Relaxed point defects in ZnMgSiO4 (Pnma)

Each is one defect in a periodic cell, named by the atoms that it adds and removes. Nearby atoms may have rearranged, and its site needn't be the most stable one. Unless it was free, the lattice is the bulk crystal's, which may come from another functional.

Zn in place of one O atom (Mg16O63Si16Zn17, charge +1, atomic moments summing to 0.6 μB), loosely relaxed in r2SCAN:
112
Lattice="0 -5.9802 -9.5501 0 5.9802 -9.5501 10.2555 -5.9802 0" pbc="T T T"
Mg 7.945 -4.477 -16.666
Zn 5.04 -3.031 -16.716
Mg 2.264 -1.565 -16.714
O 8.551 -6.126 -15.653
O 0.539 -1.431 -15.724
O 6.094 -4.49 -15.609
O 3.423 -2.795 -15.387
O 0.988 1.548 -15.435
O 3.349 -0.231 -15.322
O 5.68 -1.582 -15.235
Si 4.118 -1.498 -14.653
Mg 2.838 -4.479 -14.362
Zn 10.244 -8.946 -14.347
Zn 10.248 -5.943 -14.319
Mg 7.456 -1.567 -14.145
Si 6.103 -4.503 -13.986
O 6.803 -5.812 -13.297
O 4.582 -4.467 -13.32
O 6.851 -3.234 -13.257
O 9.291 -7.472 -13.233
O 1.676 -3.171 -12.997
O 4.132 -1.499 -13.036
O 1.693 0.234 -12.979
O 1.67 2.822 -12.965
O 9.702 -4.469 -12.948
Si 0.943 -4.465 -12.316
Si 0.961 1.518 -12.271
Mg 2.29 -1.464 -11.989
Zn 5.145 -5.983 -11.949
Mg 7.958 -4.491 -11.888
Zn 5.142 -2.996 -11.939
Zn 5.116 0.01 -11.929
Si 9.292 -7.474 -11.613
Si 9.263 -1.49 -11.581
O 8.582 -8.774 -10.894
O 8.56 -6.19 -10.909
O 6.136 -4.493 -10.887
O 8.55 -2.781 -10.876
O 0.55 -1.478 -10.934
O 8.518 -0.193 -10.9
O 0.522 4.532 -10.901
O 6.091 1.509 -10.815
O 0.91 -4.475 -10.691
O 5.64 -7.469 -10.55
O 3.387 -6.174 -10.61
O 3.421 -2.788 -10.609
O 5.649 -1.489 -10.573
O 3.418 -0.199 -10.596
O 0.961 1.513 -10.649
O 3.408 3.195 -10.588
Si 4.118 -7.461 -9.896
Si 4.135 -1.494 -9.889
Mg 2.715 -4.441 -9.803
Mg 7.425 -7.508 -9.591
Zn 10.226 -5.964 -9.562
Zn 10.088 0.064 -9.597
Mg 2.822 1.487 -9.597
Zn 0.029 3.024 -9.552
Zn 0.003 -2.945 -9.548
Mg 7.364 -1.532 -9.507
Si 5.942 -4.54 -9.253
Si 6.092 1.5 -9.195
O 6.875 -5.775 -8.597
O 6.808 -9.157 -8.489
O 9.243 -7.494 -8.458
O 6.657 -3.224 -8.504
O 6.822 0.202 -8.502
O 4.57 1.491 -8.531
O 9.246 -1.478 -8.443
O 4.098 -7.416 -8.264
O 4.131 -1.524 -8.268
O 9.765 -10.531 -8.175
O 9.709 -4.467 -8.187
O 1.648 -3.108 -8.241
O 1.68 0.207 -8.22
O 1.69 2.796 -8.21
O 1.922 -5.658 -8.147
Zn 3.971 -5.348 -7.621
Si 1.022 -4.43 -7.502
Si 0.97 1.498 -7.514
Mg 7.996 -4.255 -7.223
Mg 2.283 -1.449 -7.192
Zn 5.156 -0.056 -7.163
Zn 5.004 -3.141 -7.108
Si 9.218 -7.485 -6.839
Zn 6.313 -6.224 -6.839
Si 9.272 -1.421 -6.82
O 8.342 -6.236 -6.224
O 0.467 -1.395 -6.155
O 8.571 -8.797 -6.103
O 8.565 -2.717 -6.115
O 6.329 -4.427 -5.971
O 0.953 1.515 -5.891
O 3.305 -2.728 -5.765
O 5.63 -1.559 -5.786
O 3.437 -0.163 -5.828
Si 4.117 -1.473 -5.107
Mg 2.824 -4.457 -4.772
Zn 0.007 -2.977 -4.782
Zn 0.057 -0.01 -4.753
Mg 7.402 -1.502 -4.734
Si 6.168 -4.458 -4.367
O 4.614 -4.466 -3.787
O 9.284 -7.464 -3.657
O 6.833 -5.792 -3.683
O 6.85 -3.163 -3.641
O 4.133 -1.471 -3.482
O 9.687 -4.494 -3.44
O 1.691 0.219 -3.44
Zn 5.104 -2.976 -2.377
Mg 2.281 -1.479 -2.422
Mg 7.955 -4.469 -2.324

Zn in place of one O atom (Mg16O63Si16Zn17, charge -1, atomic moments summing to 0.6 μB), loosely relaxed in r2SCAN:
112
Lattice="0 -5.9802 -9.5501 0 5.9802 -9.5501 10.2555 -5.9802 0" pbc="T T T"
Zn 5.286 -3 -16.699
Mg 7.989 -4.499 -16.649
Mg 2.371 -1.871 -16.55
O 0.528 -1.571 -15.738
O 8.58 -6.2 -15.645
O 6.116 -4.532 -15.602
O 0.986 1.507 -15.488
O 3.533 -2.875 -15.28
O 5.703 -1.488 -15.329
O 3.428 -0.282 -15.345
Si 4.211 -1.529 -14.631
Zn 10.246 -3.004 -14.354
Zn 0.034 0.004 -14.361
Mg 2.829 -4.542 -14.341
Mg 7.421 -1.488 -14.312
Si 6.088 -4.52 -13.977
O 6.837 -5.79 -13.268
O 4.581 -4.544 -13.289
O 6.778 -3.196 -13.318
O 9.274 -7.46 -13.224
O 1.702 -3.165 -13.051
O 1.781 2.726 -13.087
O 4.2 -1.491 -13.018
O 1.675 0.177 -13.024
O 9.731 -4.456 -12.949
Si 1.001 -4.449 -12.292
Si 1.009 1.51 -12.29
Mg 2.288 -1.472 -12
Zn 5.124 -5.997 -11.918
Mg 7.959 -4.479 -11.913
Zn 5.214 -2.955 -11.935
Zn 5.153 0.028 -11.948
Si 9.197 -1.596 -11.674
Si 9.273 -7.457 -11.604
O 0.482 4.157 -11.287
O 8.292 -2.747 -11.009
O 8.593 -0.213 -10.955
O 8.539 -8.749 -10.912
O 8.527 -6.165 -10.908
O 0.531 -1.447 -10.949
O 6.063 -4.493 -10.826
O 6.142 1.507 -10.839
O 1.049 -4.325 -10.692
O 3.46 -2.687 -10.668
O 1.057 1.487 -10.678
O 5.607 -7.452 -10.564
O 5.693 -1.447 -10.559
O 3.465 -0.139 -10.626
O 3.419 3.183 -10.602
O 3.365 -6.139 -10.462
Si 4.175 -1.422 -9.915
Si 4.09 -7.491 -9.831
Zn 10.163 -5.818 -9.616
Mg 2.868 -4.197 -9.646
Mg 2.832 1.446 -9.575
Mg 7.407 -7.478 -9.521
Zn 0.036 -2.885 -9.537
Mg 7.42 -1.603 -9.532
Zn 9.848 0.115 -9.494
Zn 0.724 3.662 -9.381
Si 6.082 -4.504 -9.204
Si 6.148 1.467 -9.217
Zn 1.789 -6.315 -8.797
O 4.632 1.447 -8.554
O 6.864 -9.194 -8.516
O 9.228 -7.444 -8.455
O 6.794 -5.797 -8.51
O 4.557 -4.465 -8.546
O 6.786 -3.218 -8.483
O 6.89 0.183 -8.526
O 9.095 -1.604 -8.4
O 1.701 -3.08 -8.257
O 4.166 -1.485 -8.295
O 4.3 -7.578 -8.217
O 1.64 0.041 -8.234
O 9.701 -10.338 -8.149
O 9.719 -4.529 -8.11
O 1.884 2.522 -8.087
Si 1.054 -4.464 -7.588
Si 0.959 1.325 -7.487
Zn 5.064 -5.976 -7.163
Zn 5.147 -2.983 -7.168
Mg 2.287 -1.509 -7.182
Zn 5.129 -0.01 -7.175
Mg 7.967 -4.495 -7.138
Si 9.245 -7.476 -6.836
Si 9.233 -1.553 -6.807
O 0.508 -1.51 -6.152
O 8.512 -8.767 -6.13
O 8.523 -6.185 -6.124
O 6.086 -4.494 -6.06
O 8.524 -2.824 -6.042
O 0.979 1.401 -5.855
O 3.455 -2.806 -5.849
O 5.678 -1.49 -5.779
O 3.427 -0.223 -5.83
Si 4.154 -1.512 -5.126
Mg 2.816 -4.52 -4.852
Zn 10.229 -3.023 -4.779
Zn 10.204 -6.001 -4.748
Mg 7.434 -1.497 -4.714
Si 6.098 -4.473 -4.439
O 9.173 -7.471 -3.754
O 4.578 -4.484 -3.777
O 6.826 -5.761 -3.734
O 6.803 -3.176 -3.724
O 4.132 -1.499 -3.501
O 9.725 -4.476 -3.392
O 1.721 0.217 -3.411
Mg 2.267 -1.548 -2.51
Mg 7.97 -4.47 -2.374
Zn 5.104 -2.994 -2.368

Zn in place of one O atom (Mg16O63Si16Zn17, charge -3, atomic moments summing to 0.6 μB), loosely relaxed in r2SCAN:
112
Lattice="0 -5.9802 -9.5501 0 5.9802 -9.5501 10.2555 -5.9802 0" pbc="T T T"
Mg 2.31 -1.493 -16.821
Mg 7.956 -4.488 -16.673
Zn 5.163 -3.003 -16.707
O 8.283 -6.397 -15.883
O 0.533 -1.522 -15.786
O 5.986 -4.495 -15.661
O 3.396 -2.759 -15.401
O 3.436 -0.184 -15.38
O 5.655 -1.477 -15.313
Zn 0.532 0.214 -14.787
Si 4.131 -1.498 -14.674
Mg 2.916 -4.497 -14.4
Zn 0.011 -2.955 -14.308
Mg 7.453 -1.545 -14.265
Zn 8.83 -4.49 -14.22
Si 6.432 -4.496 -14.018
O 4.686 -4.496 -13.412
O 9.228 -7.534 -13.203
O 6.694 -5.929 -13.113
O 6.697 -3.066 -13.11
O 4.095 -1.453 -13.059
O 1.75 -3.2 -12.999
O 1.762 0.226 -12.993
O 1.73 2.738 -13.04
O 9.657 -4.506 -12.354
Si 1.023 -4.499 -12.314
Si 0.986 1.484 -12.249
Zn 5.043 -5.937 -12.014
Zn 5.044 -3.053 -12.015
Mg 2.294 -1.481 -11.989
Zn 5.209 -0.058 -11.947
Mg 7.87 -4.493 -11.657
Si 9.259 -7.491 -11.599
Si 9.26 -1.496 -11.595
O 0.547 -1.467 -10.969
O 0.55 4.441 -10.967
O 8.619 -8.829 -10.862
O 8.621 -0.16 -10.855
O 6.138 1.485 -10.87
O 8.487 -6.274 -10.807
O 8.492 -2.717 -10.807
O 1.024 -4.5 -10.7
O 6.073 -4.496 -10.749
O 3.483 -6.178 -10.629
O 3.487 -2.812 -10.631
O 3.446 -0.232 -10.605
O 1.186 1.495 -10.621
O 3.442 3.202 -10.614
O 5.701 -7.512 -10.54
O 5.703 -1.481 -10.542
Si 4.182 -7.482 -9.912
Si 4.187 -1.51 -9.909
Mg 2.849 -4.494 -9.635
Zn 0.063 0.009 -9.607
Mg 2.889 1.486 -9.598
Zn 0.061 2.963 -9.606
Mg 7.454 -7.493 -9.493
Zn 0.032 -5.978 -9.523
Zn 0.024 -3.01 -9.537
Mg 7.452 -1.498 -9.496
Si 6.12 1.485 -9.248
Si 6.094 -4.496 -9.149
O 6.836 -9.186 -8.557
O 6.834 0.195 -8.555
O 4.603 1.488 -8.597
O 9.33 -7.415 -8.484
O 6.829 -5.791 -8.457
O 4.578 -4.495 -8.488
O 6.831 -3.201 -8.458
O 9.325 -1.573 -8.488
O 1.769 -3.169 -8.381
O 4.172 -7.485 -8.286
O 1.766 -5.789 -8.335
O 4.179 -1.506 -8.282
O 9.765 -4.492 -8.218
O 1.747 0.194 -8.219
O 1.75 2.779 -8.218
O 9.806 -10.473 -8.128
Si 1.147 -4.462 -7.464
Si 1.021 1.487 -7.513
Mg 2.309 -1.512 -7.274
Zn 5.17 -0.008 -7.159
Zn 5.148 -6.001 -7.14
Mg 8.007 -4.497 -7.14
Zn 5.149 -2.992 -7.139
Si 9.247 -7.412 -6.86
Si 9.241 -1.581 -6.866
O 8.27 -8.564 -6.336
O 0.537 -1.503 -6.224
O 8.656 -6.074 -6.117
O 8.642 -2.913 -6.117
O 6.139 -4.496 -6.04
O 3.397 -0.255 -5.851
O 1.034 1.485 -5.894
O 3.441 -2.832 -5.831
O 5.657 -1.534 -5.763
Zn 0.555 -3.317 -5.328
Si 4.132 -1.516 -5.125
Zn 0.02 -0.075 -4.753
Mg 2.981 -4.502 -4.738
Mg 7.452 -1.467 -4.717
Si 6.176 -4.496 -4.423
O 6.881 -5.793 -3.727
O 4.667 -4.494 -3.739
O 6.884 -3.2 -3.728
O 9.221 -7.432 -3.646
O 4.092 -1.561 -3.511
O 1.749 0.181 -3.452
O 9.76 -4.498 -3.413
Mg 2.287 -1.544 -2.454
Zn 5.22 -2.948 -2.399
Mg 8.03 -4.498 -2.345

Zn in place of one Si atom (Mg16O64Si15Zn17, charge -2), loosely relaxed in r2SCAN:
112
Lattice="0 -5.9802 -9.5501 0 5.9802 -9.5501 10.2555 -5.9802 0" pbc="T T T"
Mg 2.274 -1.455 -16.821
Mg 8.004 -4.486 -16.733
Zn 5.142 -2.982 -16.713
O 8.527 -6.191 -15.672
O 0.533 -1.502 -15.712
O 6.122 -4.486 -15.606
O 3.44 -2.792 -15.391
O 3.424 -0.191 -15.376
O 5.667 -1.484 -15.333
O 0.94 1.495 -15.109
Si 4.138 -1.491 -14.682
Mg 2.836 -4.486 -14.395
Zn 10.25 -5.964 -14.29
Zn 0.007 -2.974 -14.338
Zn 10.251 -3.007 -14.288
Mg 7.427 -1.496 -14.29
Si 6.119 -4.486 -13.986
O 6.826 -5.783 -13.274
O 4.591 -4.487 -13.336
O 6.826 -3.189 -13.274
O 9.273 -7.452 -13.216
O 4.144 -1.496 -13.061
O 1.705 -3.185 -13.036
O 1.737 0.193 -12.873
O 1.737 2.796 -12.873
O 9.716 -4.486 -12.819
Si 0.988 -4.485 -12.325
Si 0.997 1.495 -12.217
Mg 2.29 -1.519 -11.953
Zn 5.123 -5.972 -11.942
Mg 7.966 -4.486 -11.855
Zn 5.123 -3.001 -11.944
Zn 5.12 -0.009 -11.937
Si 9.263 -7.476 -11.585
Si 9.263 -1.495 -11.585
O 8.511 -8.757 -10.926
O 8.542 -6.185 -10.871
O 8.544 -2.787 -10.871
O 0.524 -1.5 -10.936
O 8.507 -0.215 -10.928
O 0.524 4.492 -10.936
O 6.124 -4.485 -10.823
O 6.087 1.495 -10.828
O 3.484 -6.165 -10.651
O 1.01 -4.483 -10.736
O 3.484 -2.808 -10.651
O 5.687 -7.478 -10.576
O 5.687 -1.495 -10.577
O 3.442 -0.213 -10.577
O 0.993 1.494 -10.589
O 3.441 3.201 -10.577
Si 4.165 -7.453 -9.899
Si 4.165 -1.519 -9.9
Mg 2.833 1.495 -9.576
Mg 7.436 -7.489 -9.514
Zn 0.071 -5.942 -9.479
Mg 2.745 -4.485 -9.54
Zn 0.063 -3.029 -9.478
Mg 7.437 -1.482 -9.515
Zn 0.023 -0.034 -9.538
Zn 0.025 3.022 -9.54
Si 6.109 -4.485 -9.201
Si 6.088 1.495 -9.204
O 6.781 -9.157 -8.507
O 6.825 -5.78 -8.496
O 4.587 -4.485 -8.546
O 6.826 -3.191 -8.497
O 6.781 0.187 -8.507
O 4.57 1.495 -8.529
O 9.509 -10.468 -8.418
O 9.236 -7.431 -8.432
O 1.778 -5.957 -8.442
O 1.775 -3.009 -8.446
O 9.239 -1.541 -8.433
O 4.2 -7.472 -8.279
O 4.201 -1.5 -8.28
O 9.717 -4.485 -8.16
O 1.709 0.206 -8.207
O 1.71 2.784 -8.207
Si 0.983 1.495 -7.51
Zn 1.003 -4.48 -7.409
Mg 2.274 -1.535 -7.272
Zn 5.1 -5.967 -7.168
Zn 5.103 -3.003 -7.169
Zn 5.142 -0.009 -7.165
Mg 7.964 -4.485 -7.119
Si 9.267 -7.477 -6.817
Si 9.267 -1.494 -6.819
O 0.534 -1.488 -6.161
O 8.527 -8.761 -6.122
O 8.554 -6.176 -6.095
O 8.553 -2.794 -6.095
O 6.102 -4.485 -6.049
O 0.989 1.495 -5.891
O 3.424 -2.8 -5.827
O 5.667 -1.507 -5.783
O 3.44 -0.2 -5.842
Si 4.138 -1.501 -5.133
Mg 2.789 -4.486 -4.774
Zn 0.008 -0.017 -4.787
Mg 7.427 -1.496 -4.74
Si 6.103 -4.485 -4.426
O 4.583 -4.485 -3.758
O 9.274 -7.501 -3.666
O 6.819 -5.783 -3.731
O 6.819 -3.188 -3.73
O 4.145 -1.497 -3.512
O 1.704 0.195 -3.485
O 9.715 -4.485 -3.438
Zn 5.119 -2.982 -2.386
Mg 2.29 -1.472 -2.404
Mg 7.975 -4.486 -2.327

Zn in place of one Si atom (Mg16O64Si15Zn17, charge -1, atomic moments summing to 0.9 μB), relaxed in r2SCAN:
112
Lattice="0 -5.9802 -9.5501 0 5.9802 -9.5501 10.2555 -5.9802 0" pbc="T T T"
Mg 2.28 -1.479 -16.798
Mg 7.981 -4.485 -16.713
Zn 5.136 -2.983 -16.713
O 8.542 -6.175 -15.67
O 0.539 -1.482 -15.712
O 6.113 -4.486 -15.605
O 3.434 -2.789 -15.392
O 3.414 -0.19 -15.382
O 5.663 -1.482 -15.339
O 0.942 1.496 -15.114
Si 4.136 -1.487 -14.684
Mg 2.837 -4.486 -14.394
Zn 10.241 -5.97 -14.272
Zn 0.008 -2.975 -14.341
Zn 10.24 -3 -14.271
Mg 7.421 -1.494 -14.288
Si 6.115 -4.486 -13.985
O 6.825 -5.783 -13.275
O 4.588 -4.487 -13.329
O 6.825 -3.189 -13.275
O 9.273 -7.462 -13.209
O 4.144 -1.492 -13.062
O 1.701 -3.185 -13.031
O 1.721 0.191 -12.884
O 1.722 2.798 -12.884
O 9.71 -4.486 -12.83
Si 0.983 -4.485 -12.327
Si 0.989 1.495 -12.221
Mg 2.294 -1.515 -11.964
Zn 5.127 -5.979 -11.948
Mg 7.959 -4.486 -11.859
Zn 5.126 -2.997 -11.948
Zn 5.124 -0.005 -11.939
Si 9.269 -7.48 -11.581
Si 9.267 -1.491 -11.582
O 8.54 -8.773 -10.9
O 8.547 -6.19 -10.87
O 8.546 -2.781 -10.871
O 0.531 -1.51 -10.923
O 8.537 -0.199 -10.903
O 0.53 4.5 -10.924
O 6.117 -4.486 -10.825
O 6.097 1.495 -10.826
O 1.001 -4.485 -10.729
O 5.686 -7.479 -10.573
O 3.471 -6.173 -10.644
O 3.47 -2.799 -10.644
O 5.686 -1.494 -10.575
O 3.44 -0.205 -10.586
O 0.985 1.494 -10.595
O 3.439 3.195 -10.585
Si 4.163 -7.464 -9.904
Si 4.164 -1.507 -9.906
Mg 2.783 -4.485 -9.601
Mg 2.832 1.495 -9.581
Mg 7.431 -7.483 -9.507
Zn 0.053 -5.952 -9.514
Zn 0.051 -3.022 -9.514
Mg 7.431 -1.487 -9.508
Zn 0.01 -0.024 -9.538
Zn 0.009 3.011 -9.542
Si 6.105 -4.485 -9.203
Si 6.092 1.495 -9.204
O 6.795 -9.161 -8.502
O 1.765 -5.926 -8.453
O 6.822 -5.78 -8.496
O 4.58 -4.485 -8.547
O 6.822 -3.191 -8.497
O 1.765 -3.044 -8.453
O 6.795 0.191 -8.503
O 4.574 1.496 -8.531
O 9.569 -10.467 -8.391
O 9.253 -7.462 -8.434
O 9.254 -1.511 -8.434
O 4.172 -7.465 -8.282
O 4.171 -1.506 -8.284
O 9.711 -4.485 -8.164
O 1.7 0.201 -8.209
O 1.7 2.788 -8.21
Si 0.979 1.495 -7.512
Zn 1.048 -4.486 -7.38
Zn 5.109 -5.967 -7.166
Zn 5.111 -3.001 -7.169
Mg 2.28 -1.512 -7.248
Zn 5.134 -0.008 -7.165
Mg 7.961 -4.485 -7.118
Si 9.271 -7.485 -6.816
Si 9.271 -1.485 -6.816
O 0.539 -1.507 -6.162
O 8.541 -8.775 -6.12
O 8.559 -6.185 -6.101
O 8.558 -2.785 -6.101
O 6.107 -4.484 -6.049
O 0.984 1.496 -5.892
O 3.415 -2.802 -5.834
O 5.664 -1.509 -5.79
O 3.434 -0.203 -5.842
Si 4.136 -1.505 -5.135
Mg 2.802 -4.485 -4.759
Zn 0.009 -0.014 -4.791
Mg 7.421 -1.496 -4.738
Si 6.108 -4.484 -4.426
O 4.588 -4.485 -3.758
O 9.273 -7.49 -3.66
O 6.825 -5.782 -3.727
O 6.825 -3.188 -3.725
O 4.143 -1.501 -3.513
O 1.701 0.195 -3.48
O 9.712 -4.485 -3.437
Zn 5.123 -2.986 -2.387
Mg 2.294 -1.477 -2.414
Mg 7.972 -4.485 -2.336

Si in place of one O atom (Mg16O63Si17Zn16, charge +2), loosely relaxed in r2SCAN:
112
Lattice="0 -5.9802 -9.5501 0 5.9802 -9.5501 10.2555 -5.9802 0" pbc="T T T"
Mg 3.384 -2.847 -17.259
Mg 7.981 -4.623 -16.753
Si 1.989 -0.679 -16.725
Zn 6.213 -2.626 -16.481
O 0.605 -1.293 -15.782
O 8.536 -6.201 -15.661
O 6.131 -4.444 -15.623
O 3.145 -0.232 -15.392
O 3.5 -2.882 -15.327
O 5.583 -1.265 -15.274
O 0.831 1.657 -15.308
Si 4.035 -1.501 -14.7
Zn 10.116 -5.892 -14.256
Mg 2.807 -4.517 -14.323
Mg 7.41 -1.372 -14.177
Si 6.104 -4.438 -13.995
O 9.286 -7.487 -13.251
O 6.863 -5.71 -13.301
O 4.586 -4.486 -13.319
O 6.763 -3.1 -13.314
O 4.055 -1.438 -13.09
O 1.655 -3.209 -12.996
O 1.627 0.228 -12.993
O 9.661 -4.41 -12.92
O 1.689 2.82 -12.901
Si 0.96 -4.506 -12.261
Si 0.925 1.512 -12.265
Zn 5.137 -5.928 -11.992
Zn 5.112 -2.935 -11.98
Mg 2.258 -1.482 -12.01
Zn 5.082 0.031 -11.981
Mg 7.932 -4.471 -11.876
Si 9.283 -7.508 -11.623
Si 9.237 -1.498 -11.565
O 8.564 -8.793 -10.914
O 8.561 -6.198 -10.943
O 8.525 -2.785 -10.865
O 0.539 -1.531 -10.942
O 8.49 -0.194 -10.885
O 0.498 4.516 -10.887
O 6.102 -4.417 -10.845
O 6.009 1.524 -10.841
O 5.731 -7.412 -10.739
O 3.422 -2.748 -10.657
O 3.4 -0.189 -10.656
O 0.923 1.474 -10.656
O 0.997 -4.515 -10.625
O 5.644 -1.455 -10.599
O 3.469 -6.119 -10.516
O 3.45 3.264 -10.496
Si 4.287 -7.404 -9.923
Si 4.13 -1.462 -9.925
Mg 2.759 1.42 -9.753
Mg 2.901 -4.359 -9.673
Mg 7.431 -7.434 -9.62
Zn 10.186 -6.008 -9.592
Zn 0.023 -2.972 -9.528
Zn 10.252 -3 -9.519
Mg 7.362 -1.464 -9.521
Si 6.128 -4.418 -9.228
Si 6.003 1.523 -9.219
O 6.899 -9.194 -8.627
O 6.885 -5.711 -8.556
O 9.22 -7.494 -8.465
O 4.601 -4.446 -8.54
O 6.817 -3.124 -8.489
O 9.286 -1.462 -8.453
O 6.723 0.223 -8.507
O 4.485 1.578 -8.537
O 4.672 -7.495 -8.341
O 4.111 -1.468 -8.303
O 1.715 2.48 -8.313
O 9.773 -10.544 -8.169
O 9.659 -4.519 -8.196
O 1.741 -3.31 -8.22
O 1.541 -0.03 -8.206
Si 0.906 1.31 -7.527
Si 0.99 -4.499 -7.371
Zn 5.228 -5.901 -7.228
Zn 5.14 -2.907 -7.183
Mg 2.257 -1.583 -7.193
Mg 7.961 -4.446 -7.136
Zn 5.015 0.095 -7.148
Si 9.175 -7.458 -6.845
Si 9.3 -1.47 -6.839
O 8.25 -8.684 -6.25
O 8.523 -6.143 -6.105
O 6.111 -4.432 -6.076
O 8.696 -2.794 -6.113
O 0.42 -1.569 -6.148
O 0.949 1.453 -5.904
O 3.384 -2.77 -5.823
O 5.63 -1.447 -5.786
O 3.382 -0.181 -5.838
Si 4.107 -1.47 -5.121
Zn 10.223 -5.967 -4.777
Mg 2.766 -4.392 -4.74
Zn 10.212 -3.053 -4.742
Zn 0.042 -2.865 -4.65
Mg 7.39 -1.447 -4.733
Si 6.089 -4.437 -4.453
O 4.556 -4.466 -3.82
O 6.802 -3.138 -3.756
O 6.81 -5.704 -3.7
O 9.234 -7.452 -3.642
O 4.098 -1.473 -3.498
O 9.688 -4.519 -3.358
O 1.683 0.184 -3.415
Zn 5.129 -2.945 -2.441
Mg 7.904 -4.466 -2.344
Mg 2.29 -1.465 -2.343
Zn 10.081 -5.899 -0.084

Si in place of one O atom (Mg16O63Si17Zn16, charge +4), loosely relaxed in r2SCAN:
112
Lattice="0 -5.9802 -9.5501 0 5.9802 -9.5501 10.2555 -5.9802 0" pbc="T T T"
O 4.059 -1.569 -17.774
Zn 5.182 -2.977 -16.715
Mg 2.339 -1.751 -16.6
Mg 7.872 -4.44 -16.511
O 0.56 -1.541 -15.752
O 8.589 -6.197 -15.702
O 6.09 -4.493 -15.584
O 8.442 -2.753 -15.562
O 3.404 -0.276 -15.408
O 1.026 1.412 -15.424
O 3.507 -2.86 -15.335
O 5.698 -1.483 -15.338
Si 4.185 -1.517 -14.66
Mg 2.9 -4.533 -14.377
Zn 0.053 -0.05 -14.353
Zn 0.042 -2.984 -14.315
Zn 10.048 -3.046 -14.152
Mg 7.388 -1.478 -14.231
Si 6.131 -4.482 -13.961
O 6.899 -5.778 -13.302
O 4.626 -4.545 -13.265
O 9.309 -7.493 -13.233
O 6.85 -3.19 -13.248
O 1.774 -3.2 -12.994
O 4.199 -1.489 -13.046
O 1.702 0.159 -12.991
O 1.635 2.737 -13.047
O 9.695 -4.557 -12.93
Si 1.069 -4.502 -12.353
Si 0.976 1.438 -12.283
Zn 5.349 -6.052 -12.033
Mg 2.342 -1.48 -11.996
Zn 5.148 0.037 -11.979
Mg 7.985 -4.494 -11.877
Zn 5.172 -2.976 -11.949
Si 9.286 -7.485 -11.616
Si 9.335 -1.413 -11.573
O 0.686 4.608 -11.02
O 8.568 -8.788 -10.896
O 8.554 -6.204 -10.901
O 8.683 -2.737 -10.885
O 0.558 -1.546 -10.931
O 8.629 -0.124 -10.879
O 6.143 -4.493 -10.818
O 6.136 1.564 -10.847
O 1.146 -4.618 -10.689
O 3.504 -2.691 -10.661
O 0.966 1.494 -10.66
O 3.403 3.177 -10.651
O 5.738 -1.427 -10.597
O 3.471 -0.137 -10.627
O 5.495 -7.296 -10.526
O 2.979 -6.26 -10.278
Si 1.289 -6.198 -9.918
Si 4.225 -1.402 -9.936
Si 4.03 -7.527 -9.829
Zn 10.214 -8.965 -9.641
Zn 10.251 -6.017 -9.557
Mg 3.038 -4.162 -9.556
Mg 2.843 1.473 -9.598
Mg 7.389 -7.443 -9.535
Zn 10.173 -3.099 -9.492
Mg 7.367 -1.641 -9.519
Si 6.148 -4.55 -9.195
Si 6.184 1.531 -9.229
Zn 9.232 0.255 -9.028
O 7.127 0.317 -8.604
O 6.787 -9.093 -8.494
O 9.188 -7.475 -8.484
O 6.852 -5.823 -8.457
O 4.623 -4.549 -8.538
O 6.847 -3.245 -8.493
O 4.678 1.392 -8.548
O 9.159 -1.624 -8.41
O 1.841 -3.277 -8.291
O 4.244 -1.493 -8.313
O 9.714 -4.539 -8.155
O 1.683 0.122 -8.21
O 1.706 2.711 -8.219
O 9.678 -10.126 -8.005
Si 0.981 1.421 -7.5
Mg 2.461 -1.456 -7.285
Si 0.77 -3.691 -7.166
Zn 5.224 -2.997 -7.164
Zn 5.131 -5.996 -7.134
Mg 7.982 -4.517 -7.102
Zn 5.073 0.039 -7.115
Si 9.197 -7.561 -6.882
Si 9.267 -1.567 -6.786
O 0.53 -2.096 -6.504
O 8.777 -6.202 -6.102
O 6.148 -4.497 -6.062
O 8.58 -2.848 -6.047
O 3.452 -2.815 -5.861
O 1.007 1.429 -5.875
O 5.699 -1.484 -5.816
O 3.431 -0.241 -5.843
Si 4.183 -1.532 -5.149
Mg 2.848 -4.55 -4.85
Zn 10.164 -5.872 -4.73
Mg 7.448 -1.509 -4.736
Si 6.126 -4.462 -4.443
O 4.596 -4.495 -3.798
O 6.889 -5.735 -3.734
O 6.804 -3.152 -3.719
O 9.324 -7.413 -3.642
O 4.184 -1.506 -3.517
O 1.737 0.158 -3.49
O 9.77 -4.458 -3.338
Mg 2.354 -1.638 -2.687
Mg 7.948 -4.43 -2.396
Zn 5.104 -3.018 -2.391
